Relaxed structures from a DFT study of NF3 adsorbed on Si(100)-(2×1), with one NH2 and one H on each dimer, and every NH2 on the same side of the row

They can include metastable forms and reference structures, such as a clean host or a free molecule. Learned potentials proposed many of the starting structures, and made any amorphous part.

A slab (F3H28N5Si56), relaxed in r2SCAN+rVV10 with the first 32 atoms held:
92
Lattice="10.8715 0 0 0 10.8715 0 0 0 28" pbc="T T F"
H 0.806 0.806 5.006
H 6.239 0.804 5
H 1.912 1.912 5.006
H 7.35 1.914 5
H 3.524 3.524 5.006
H 8.957 3.522 5
H 4.63 4.63 5.006
H 10.068 4.632 5
H 0.804 6.239 5
H 6.242 6.242 5.006
H 7.348 7.348 5.006
H 1.914 7.35 5
H 3.522 8.957 5
H 8.959 8.959 5.006
H 4.632 10.068 5
H 10.066 10.066 5.006
Si 0 0 5.928
Si 5.436 0 5.928
Si 2.718 2.718 5.928
Si 8.154 2.718 5.928
Si 0 5.436 5.928
Si 5.436 5.436 5.928
Si 2.718 8.154 5.928
Si 8.154 8.154 5.928
Si 4.077 1.359 7.287
Si 9.513 1.359 7.287
Si 1.359 4.077 7.287
Si 6.795 4.077 7.287
Si 4.077 6.795 7.287
Si 9.513 6.795 7.287
Si 1.359 9.513 7.287
Si 6.795 9.513 7.287
Si 8.13 0.024 8.643
Si 5.458 2.695 8.644
Si 10.849 2.742 8.645
Si 8.177 5.413 8.643
Si 2.695 5.458 8.644
Si 0.022 8.131 8.643
Si 5.413 8.178 8.644
Si 2.74 10.851 8.643
Si 1.361 1.362 9.921
Si 4.077 4.076 9.921
Si 6.797 6.796 9.918
Si 9.511 9.513 9.917
Si 6.795 1.36 10.083
Si 9.512 4.077 10.083
Si 1.357 6.792 10.081
Si 4.077 9.515 10.081
Si 2.723 2.716 11.244
Si 5.442 5.434 11.233
Si 8.158 8.151 11.238
Si 0.001 10.87 11.232
Si 8.16 2.712 11.482
Si 0.006 5.428 11.485
Si 2.723 8.147 11.474
Si 5.442 10.867 11.483
Si 9.607 1.295 12.729
Si 4.01 1.428 12.733
Si 1.452 4.012 12.737
Si 6.725 4.148 12.723
Si 4.171 6.733 12.72
Si 9.443 6.863 12.726
Si 6.888 9.45 12.729
Si 1.286 9.579 12.712
Si 2.209 0.493 13.931
Si 4.928 3.231 13.942
Si 7.642 5.944 13.939
Si 10.365 8.661 13.936
Si 0.524 2.232 13.977
Si 3.242 4.965 13.971
Si 5.955 7.676 13.969
Si 8.677 10.391 13.971
H 2.59 0.063 15.312
H 5.324 2.863 15.339
H 8.021 5.564 15.338
H 10.751 8.286 15.334
N 8.373 0.017 15.614
N 0.204 2.729 15.619
N 2.946 5.499 15.603
N 5.64 8.172 15.61
H 7.858 0.88 15.731
H 10.583 3.606 15.727
H 2.452 6.376 15.702
H 5.155 9.053 15.727
H 10.643 2.033 16.215
H 2.551 4.822 16.244
H 5.212 7.477 16.21
H 7.975 10.184 16.225
N 3.021 2.033 17.146
F 4.184 1.391 17.539
F 2.063 1.28 17.789
F 3.056 3.172 17.938

A slab (F3H28N5Si56), relaxed in r2SCAN+rVV10 with the first 32 atoms held:
92
Lattice="10.8715 0 0 0 10.8715 0 0 0 28" pbc="T T F"
H 0.806 0.806 5.006
H 6.239 0.804 5
H 1.912 1.912 5.006
H 7.35 1.914 5
H 3.524 3.524 5.006
H 8.957 3.522 5
H 4.63 4.63 5.006
H 10.068 4.632 5
H 0.804 6.239 5
H 6.242 6.242 5.006
H 7.348 7.348 5.006
H 1.914 7.35 5
H 3.522 8.957 5
H 8.959 8.959 5.006
H 4.632 10.068 5
H 10.066 10.066 5.006
Si 0 0 5.928
Si 5.436 0 5.928
Si 2.718 2.718 5.928
Si 8.154 2.718 5.928
Si 0 5.436 5.928
Si 5.436 5.436 5.928
Si 2.718 8.154 5.928
Si 8.154 8.154 5.928
Si 4.077 1.359 7.287
Si 9.513 1.359 7.287
Si 1.359 4.077 7.287
Si 6.795 4.077 7.287
Si 4.077 6.795 7.287
Si 9.513 6.795 7.287
Si 1.359 9.513 7.287
Si 6.795 9.513 7.287
Si 8.131 0.025 8.644
Si 5.459 2.697 8.644
Si 10.848 2.741 8.643
Si 8.175 5.414 8.644
Si 2.696 5.459 8.644
Si 0.024 8.132 8.643
Si 5.413 8.176 8.645
Si 2.741 10.848 8.643
Si 1.358 1.358 9.917
Si 4.08 4.08 9.921
Si 6.793 6.794 9.922
Si 9.514 9.515 9.918
Si 6.794 1.36 10.082
Si 9.51 4.077 10.081
Si 1.361 6.797 10.082
Si 4.076 9.511 10.083
Si 2.723 2.713 11.229
Si 5.439 5.434 11.247
Si 8.159 8.152 11.233
Si 0.004 10.87 11.239
Si 8.158 2.713 11.484
Si 0.006 5.431 11.475
Si 2.726 8.147 11.486
Si 5.441 10.865 11.479
Si 9.604 1.296 12.731
Si 4.006 1.429 12.719
Si 1.451 4.01 12.714
Si 6.726 4.145 12.734
Si 4.17 6.732 12.744
Si 9.446 6.866 12.718
Si 6.889 9.448 12.723
Si 1.29 9.582 12.726
Si 2.21 0.51 13.937
Si 4.921 3.222 13.94
Si 7.655 5.945 13.939
Si 10.362 8.66 13.936
Si 0.525 2.241 13.966
Si 3.226 4.952 13.97
Si 5.967 7.678 13.979
Si 8.675 10.39 13.969
H 2.59 0.135 15.337
H 5.3 2.812 15.33
H 8.065 5.569 15.329
H 10.741 8.278 15.335
N 8.359 0.006 15.612
N 0.227 2.752 15.608
N 2.859 5.435 15.605
N 5.681 8.207 15.615
H 7.866 0.882 15.732
H 10.563 3.604 15.716
H 2.404 6.333 15.713
H 5.165 9.071 15.719
H 10.719 2.047 16.229
H 2.368 4.747 16.164
H 7.935 10.176 16.207
H 5.313 7.52 16.26
F 5.875 5.173 16.851
N 4.963 4.603 17.724
F 4.507 5.713 18.41
F 5.809 4.03 18.661

A slab (F3H28N5Si56), relaxed in r2SCAN+rVV10 with the first 32 atoms held:
92
Lattice="10.8715 0 0 0 10.8715 0 0 0 28" pbc="T T F"
H 0.806 0.806 5.006
H 6.239 0.804 5
H 1.912 1.912 5.006
H 7.35 1.914 5
H 3.524 3.524 5.006
H 8.957 3.522 5
H 4.63 4.63 5.006
H 10.068 4.632 5
H 0.804 6.239 5
H 6.242 6.242 5.006
H 7.348 7.348 5.006
H 1.914 7.35 5
H 3.522 8.957 5
H 8.959 8.959 5.006
H 4.632 10.068 5
H 10.066 10.066 5.006
Si 0 0 5.928
Si 5.436 0 5.928
Si 2.718 2.718 5.928
Si 8.154 2.718 5.928
Si 0 5.436 5.928
Si 5.436 5.436 5.928
Si 2.718 8.154 5.928
Si 8.154 8.154 5.928
Si 4.077 1.359 7.287
Si 9.513 1.359 7.287
Si 1.359 4.077 7.287
Si 6.795 4.077 7.287
Si 4.077 6.795 7.287
Si 9.513 6.795 7.287
Si 1.359 9.513 7.287
Si 6.795 9.513 7.287
Si 8.145 0.02 8.649
Si 2.705 5.435 8.642
Si 8.185 5.4 8.633
Si 0.015 8.153 8.635
Si 5.41 8.181 8.641
Si 2.727 10.862 8.644
Si 5.455 2.697 8.653
Si 10.845 2.742 8.652
Si 1.34 1.358 9.944
Si 6.801 6.78 9.886
Si 4.054 4.041 9.962
Si 1.356 6.799 10.02
Si 9.53 9.533 9.954
Si 6.82 1.369 10.076
Si 9.507 4.073 10.095
Si 4.07 9.536 10.067
Si 5.453 5.423 11.212
Si 8.16 8.127 11.206
Si 0.008 0.031 11.32
Si 2.684 2.671 11.316
Si 10.869 5.484 11.431
Si 2.707 8.138 11.416
Si 5.448 0.023 11.455
Si 8.157 2.717 11.528
Si 4.192 6.766 12.646
Si 6.841 9.399 12.648
Si 1.454 4.126 12.677
Si 6.703 4.151 12.74
Si 9.437 6.865 12.717
Si 1.272 9.509 12.721
Si 9.492 1.214 12.828
Si 4.038 1.428 12.781
Si 3.237 5.063 13.902
Si 7.645 5.943 13.927
Si 5.955 7.645 13.928
Si 4.894 3.286 13.981
Si 10.325 8.644 13.963
Si 8.519 10.282 13.993
Si 2.881 10.639 13.985
N 10.444 1.886 14.163
H 3.931 9.621 14.292
Si 0.47 3.282 14.599
F 10.454 4.536 15.087
H 7.968 5.614 15.348
H 10.717 8.234 15.347
F 10.147 1.125 15.407
H 5.26 2.954 15.391
F 2.337 0.178 15.454
N 2.72 5.587 15.493
N 7.755 10.635 15.493
H 1.774 5.944 15.566
N 5.677 8.045 15.605
H 7.093 9.946 15.832
N 1.464 2.883 15.897
H 4.868 8.584 15.878
H 3.347 6.231 15.958
H 1.729 1.93 16.083
H 8.268 0.21 16.237
H 2.091 3.579 16.274
H 5.93 7.371 16.312

A slab (F3H28N5Si56), relaxed in r2SCAN+rVV10 with the first 32 atoms held:
92
Lattice="10.8715 0 0 0 10.8715 0 0 0 28" pbc="T T F"
H 0.806 0.806 5.006
H 6.239 0.804 5
H 1.912 1.912 5.006
H 7.35 1.914 5
H 3.524 3.524 5.006
H 8.957 3.522 5
H 4.63 4.63 5.006
H 10.068 4.632 5
H 0.804 6.239 5
H 6.242 6.242 5.006
H 7.348 7.348 5.006
H 1.914 7.35 5
H 3.522 8.957 5
H 8.959 8.959 5.006
H 4.632 10.068 5
H 10.066 10.066 5.006
Si 0 0 5.928
Si 5.436 0 5.928
Si 2.718 2.718 5.928
Si 8.154 2.718 5.928
Si 0 5.436 5.928
Si 5.436 5.436 5.928
Si 2.718 8.154 5.928
Si 8.154 8.154 5.928
Si 4.077 1.359 7.287
Si 9.513 1.359 7.287
Si 1.359 4.077 7.287
Si 6.795 4.077 7.287
Si 4.077 6.795 7.287
Si 9.513 6.795 7.287
Si 1.359 9.513 7.287
Si 6.795 9.513 7.287
Si 8.143 0.004 8.638
Si 5.457 2.701 8.606
Si 10.852 2.747 8.647
Si 2.679 5.468 8.648
Si 5.423 8.153 8.644
Si 2.755 10.845 8.645
Si 8.185 5.431 8.664
Si 10.862 8.143 8.657
Si 1.372 1.364 9.91
Si 4.059 4.048 9.88
Si 6.814 1.385 10.007
Si 6.792 6.793 9.966
Si 9.463 9.486 9.984
Si 9.545 4.107 10.101
Si 1.312 6.795 10.088
Si 4.086 9.478 10.071
Si 2.717 2.736 11.243
Si 5.451 5.326 11.206
Si 0.032 10.85 11.204
Si 5.458 0.04 11.373
Si 8.186 2.703 11.423
Si 8.052 8.187 11.383
Si 2.671 8.135 11.471
Si 10.863 5.477 11.575
Si 4 1.368 12.642
Si 9.757 1.415 12.631
Si 4.273 6.784 12.594
Si 6.722 4.028 12.705
Si 1.274 9.57 12.731
Si 1.595 4.127 12.784
Si 9.34 6.882 12.847
F 5.438 7.903 12.802
Si 7.011 9.847 12.781
Si 2.228 0.496 13.912
Si 0.625 2.306 13.925
Si 5.022 2.97 13.961
Si 10.367 8.692 13.986
Si 8.906 10.598 13.967
Si 7.709 5.646 14.097
N 4.223 6.146 14.201
F 6.162 9.661 14.18
Si 3.339 4.635 14.377
H 5.565 2.386 15.228
H 8.419 4.93 15.209
Si 5.675 6.345 15.186
H 2.635 0.14 15.306
H 10.769 8.373 15.39
N 8.592 0.229 15.607
N 0.151 2.701 15.562
H 10.415 3.509 15.644
H 7.975 1.026 15.715
H 5.864 8.628 15.716
N 2.583 4.593 15.91
H 10.588 1.931 16.062
H 1.843 3.911 16.061
N 5.779 7.727 16.161
H 8.292 10.374 16.245
F 5.49 5.157 16.267
H 3.181 4.665 16.722
H 5.149 7.769 16.951

A slab (H28N4Si56), relaxed in r2SCAN+rVV10 with the first 32 atoms held:
88
Lattice="10.8715 0 0 0 10.8715 0 0 0 28" pbc="T T F"
H 0.806 0.806 5.006
H 6.239 0.804 5
H 1.912 1.912 5.006
H 7.35 1.914 5
H 3.524 3.524 5.006
H 8.957 3.522 5
H 4.63 4.63 5.006
H 10.068 4.632 5
H 0.804 6.239 5
H 6.242 6.242 5.006
H 7.348 7.348 5.006
H 1.914 7.35 5
H 3.522 8.957 5
H 8.959 8.959 5.006
H 4.632 10.068 5
H 10.066 10.066 5.006
Si 0 0 5.928
Si 5.436 0 5.928
Si 2.718 2.718 5.928
Si 8.154 2.718 5.928
Si 0 5.436 5.928
Si 5.436 5.436 5.928
Si 2.718 8.154 5.928
Si 8.154 8.154 5.928
Si 4.077 1.359 7.287
Si 9.513 1.359 7.287
Si 1.359 4.077 7.287
Si 6.795 4.077 7.287
Si 4.077 6.795 7.287
Si 9.513 6.795 7.287
Si 1.359 9.513 7.287
Si 6.795 9.513 7.287
Si 8.131 0.023 8.645
Si 5.459 2.693 8.642
Si 10.849 2.742 8.643
Si 8.176 5.417 8.644
Si 2.694 5.459 8.644
Si 0.019 8.133 8.644
Si 5.413 8.177 8.644
Si 2.743 10.85 8.643
Si 1.361 1.36 9.917
Si 4.078 4.075 9.916
Si 6.798 6.8 9.923
Si 9.509 9.512 9.925
Si 6.793 1.357 10.084
Si 9.513 4.08 10.079
Si 1.357 6.798 10.081
Si 4.081 9.516 10.082
Si 2.727 2.711 11.236
Si 5.445 5.428 11.23
Si 0.007 10.868 11.234
Si 8.149 8.159 11.253
Si 8.161 2.713 11.474
Si 0.001 5.435 11.481
Si 2.722 8.155 11.476
Si 5.446 10.86 11.489
Si 9.604 1.295 12.717
Si 4.013 1.426 12.725
Si 1.444 4.006 12.719
Si 6.726 4.139 12.721
Si 4.152 6.714 12.707
Si 9.443 6.868 12.731
Si 1.293 9.586 12.727
Si 6.873 9.441 12.762
Si 2.211 0.513 13.94
Si 4.92 3.233 13.928
Si 7.646 5.937 13.936
Si 10.372 8.661 13.943
Si 0.516 2.237 13.965
Si 3.207 4.957 13.96
Si 5.92 7.627 13.967
Si 8.69 10.39 13.968
H 2.589 0.132 15.339
H 5.304 2.856 15.328
H 8.016 5.565 15.341
H 10.739 8.296 15.348
N 2.693 5.5 15.523
N 8.454 0.037 15.621
N 0.197 2.76 15.6
N 5.38 7.867 15.614
H 10.565 3.634 15.686
H 4.633 8.537 15.749
H 7.807 0.802 15.77
H 2.221 4.828 16.114
H 3.367 6.038 16.053
H 10.626 2.07 16.196
H 6.089 8.016 16.32
H 8.287 10.193 16.315
